Relaxed surfaces of Ni2O3 (R-3)

Miller indices refer to the conventional cell with roughly a = 4.9 Å, c = 13.5 Å. A slab's termination, or an adsorbate's site, needn't be the most stable one. Unless it was free, the lattice is the bulk crystal's, which may come from another functional.

A (0001) slab (12 Ni and 18 O atoms, net moment 12 μB), relaxed in r2SCAN+U:
30
Lattice="4.8491 0 0 -2.4245 4.1994 0 0 0 26.7866" pbc="T T F"
Ni 0 0 7.429
O 1.799 0.026 7.867
O 3.927 1.545 7.867
O 1.548 2.628 7.867
Ni 0 2.8 8.855
Ni 2.425 1.4 8.962
O 0.82 1.544 9.962
O -1.498 2.718 9.962
O 0.678 4.138 9.962
Ni 0 0 10.865
Ni 0 2.8 11.462
O 1.475 0.074 12.345
O 4.047 1.241 12.345
O 1.751 2.885 12.345
Ni 2.425 1.4 13.282
Ni 0 0 13.504
O 3.226 0.159 14.442
O 0.949 1.326 14.442
O 3.098 2.714 14.442
Ni 0 2.8 15.324
Ni 2.425 1.4 15.921
O -0.678 1.461 16.825
O 1.498 2.882 16.825
O -0.82 4.056 16.825
Ni 0 0 17.824
Ni 0 2.8 17.932
O 0.626 1.374 18.92
O -1.548 2.971 18.92
O 0.922 4.054 18.92
Ni 2.425 1.4 19.358

A (01-12) slab (12 Ni and 18 O atoms, net moment 12 μB), relaxed in r2SCAN+U:
30
Lattice="4.8491 0 0 0 5.2689 0 0 0 23.3917" pbc="T T F"
O 1.628 0.85 7.133
O 0.674 3.467 7.102
Ni 0.004 1.725 7.492
Ni 2.325 4.315 7.481
O 3.856 0.185 8.053
O 3.314 2.749 8.067
Ni 2.382 1.255 8.796
Ni 4.826 3.936 8.841
O 0.772 2.168 9.265
O 1.674 4.836 9.317
O 3.121 1.256 10.561
O 4.049 3.941 10.63
Ni 4.847 2.074 11.001
Ni 2.421 4.818 11.04
O 0.946 0.528 11.71
O 1.479 3.316 11.682
Ni 2.426 1.769 12.391
Ni 0.003 4.295 12.352
O 4.153 2.588 12.831
O 3.225 5.172 12.762
O 1.653 1.675 14.127
O 0.751 4.277 14.075
Ni 0.042 2.588 14.595
Ni 2.448 5.176 14.551
O 3.959 1.095 15.325
O 3.417 3.659 15.339
Ni 2.42 2.118 15.899
Ni 0.1 4.798 15.911
O 1.751 0.377 16.29
O 0.797 2.993 16.259

A (10-14) slab (16 Ni and 24 O atoms, net moment 20 μB), relaxed in r2SCAN+U:
40
Lattice="4.8491 0 0 0 7.1607 0 0 0 24.258" pbc="T T F"
O 0.912 5.887 7.042
O 1.834 3.32 7.614
O 3.236 6.882 7.667
Ni 2.392 5.148 7.832
Ni 2.465 1.46 8.056
Ni 0.153 3.003 8.471
Ni 4.828 6.416 8.546
O 4.067 4.709 8.587
O 0.663 1.015 8.668
O 1.405 5.653 9.483
O 3.403 2.143 9.583
O 4.123 6.744 10.247
O 0.794 3.017 10.374
Ni 4.847 1.316 10.455
Ni 4.839 4.805 10.613
Ni 2.401 6.251 11.035
Ni 2.432 2.558 11.164
O 1.624 0.86 11.297
O 3.096 4.31 11.358
O 3.911 1.764 12.014
O 0.938 5.396 12.244
O 1.753 2.851 12.9
O 3.225 6.301 12.961
Ni 2.417 4.602 13.094
Ni 2.448 0.909 13.223
Ni 0.01 2.355 13.645
Ni 0.002 5.845 13.803
O 4.055 4.144 13.884
O 0.726 0.417 14.011
O 1.446 5.017 14.675
O 3.444 1.507 14.775
O 4.186 6.145 15.59
Ni 0.021 0.745 15.712
O 0.782 2.452 15.671
Ni 4.697 4.158 15.787
Ni 2.384 5.701 16.202
Ni 2.457 2.013 16.426
O 1.613 0.279 16.591
O 3.015 3.841 16.644
O 3.937 1.274 17.216

A (10-17) slab (24 Ni and 36 O atoms, net moment 24 μB), relaxed in r2SCAN+U:
60
Lattice="4.8491 0 0 -2.4245 10.7674 0 0 0 25.1164" pbc="T T F"
O -1.536 8.187 7.11
O 0.818 9.287 7.446
Ni 2.448 0.181 7.7
O 0.618 0.058 8.084
Ni -0.012 7.69 8.062
O -0.611 5.899 8.254
Ni 2.417 9.115 8.427
O 3.307 1.485 8.708
O 1.649 7.477 8.912
Ni 0.027 4.256 9.129
O 0.841 2.522 9.172
Ni 2.563 5.803 9.18
O -1.009 8.64 9.512
Ni -0.025 0.923 9.643
O 3.095 3.972 9.852
O 1.697 9.937 9.944
Ni 2.398 2.242 10.129
O 0.978 5.259 10.461
O 1.581 0.653 10.623
Ni 2.41 8.102 10.81
Ni -0.025 9.644 10.84
O 3.223 6.31 11.011
O 3.904 1.704 11.11
Ni 2.434 4.681 11.509
O 0.666 7.811 11.633
O 1.748 2.95 11.74
Ni 0.013 6.059 11.882
O -1.49 9.093 12.217
O -0.787 4.436 12.427
Ni 2.429 1.171 12.537
Ni -0.005 2.65 12.579
O 0.787 10.153 12.69
O 1.49 5.496 12.9
Ni -0.013 8.53 13.234
O 0.676 0.872 13.376
O -0.666 6.778 13.483
Ni 2.415 9.908 13.607
O 3.37 2.117 14.006
O 1.626 8.279 14.105
Ni 0.025 4.945 14.277
Ni 2.439 6.487 14.306
O 0.844 3.168 14.494
O -0.978 9.33 14.655
Ni 0.027 1.579 14.988
O 3.153 4.652 15.172
O 1.755 10.617 15.265
Ni 2.449 2.899 15.473
O 1.009 5.949 15.605
O 1.583 1.299 15.944
Ni 2.286 8.786 15.936
Ni -0.027 10.333 15.987
O 3.2 7.112 16.204
O 3.966 2.337 16.408
Ni 2.432 5.474 16.69
O 0.611 8.69 16.863
O 1.807 3.763 17.033
Ni 0.012 6.899 17.054
Ni -0.024 3.641 17.417
O -0.818 5.302 17.67
O 1.536 6.402 18.006
